Relaxed structures from a DFT study of the aqueous cleavage of the Sn-O bond of Sn(OH)3-OSn(OH)3 (a cluster model of SnO2) by water; 3 further explicit waters, hydrolysis

They can include metastable forms and fragments. Learned potentials proposed many of the starting structures.

The reactants' complex (14 H, 11 O and 2 Sn atoms, singlet), relaxed in B3LYP-D4 in a continuum of water:
27
pbc="F F F"
O 3.936 1.178 1.169
Sn 1.972 1.309 0.671
O 1.248 0.13 2.148
O 1.94 3.296 0.84
O -0.088 1.545 0.123
Sn -1.694 0.229 -0.362
O -0.807 -1.09 1.195
O -0.206 -0.678 -1.676
O -2.882 1.019 1.074
O -2.823 -1.377 -0.908
O -2.343 1.418 -1.858
O -0.904 -3.247 -1.299
O 2.086 0.381 -1.119
H 4.229 0.254 1.209
H 1.952 -0.352 2.612
H 2.806 3.622 1.135
H -0.564 -1.967 0.852
H 0.742 -0.366 -1.513
H -1.028 -3.808 -2.08
H -3.548 -1.515 -0.278
H -0.236 -1.672 -1.625
H -0.439 2.397 0.432
H -1.768 -2.78 -1.163
H 0.027 -0.699 1.631
H -1.832 2.241 -1.894
H 2.936 -0.071 -1.248
H -2.712 0.603 1.933

The products' complex (14 H, 11 O and 2 Sn atoms, singlet), relaxed in B3LYP-D4 in a continuum of water:
27
pbc="F F F"
O 1.875 -0.752 0.897
Sn 1.838 -0.209 -1.046
O 0.317 0.719 -1.969
O 3.224 -1.008 -2.222
O 0.525 -1.99 -1.244
Sn -2.211 -0.237 0.923
O -2.975 0.418 2.648
O -1.161 -1.963 0.716
O -0.29 0.517 1.732
O -4.025 -1.051 0.51
O -2.076 0.978 -0.643
O 0.724 2.81 0.852
O 2.701 1.583 -0.636
H 1.779 -1.712 1.012
H 0.563 1.64 -2.16
H 2.991 -1.914 -2.484
H -2.282 0.834 3.184
H -0.177 -2.013 -0.498
H 0.508 -0.055 1.525
H -4.052 -1.38 -0.401
H -1.772 -2.715 0.644
H 0.044 -2.046 -2.087
H 0.15 3.27 0.22
H 1.474 2.458 0.307
H -1.19 0.897 -1.077
H 3.514 1.491 -0.114
H -0.016 1.43 1.411
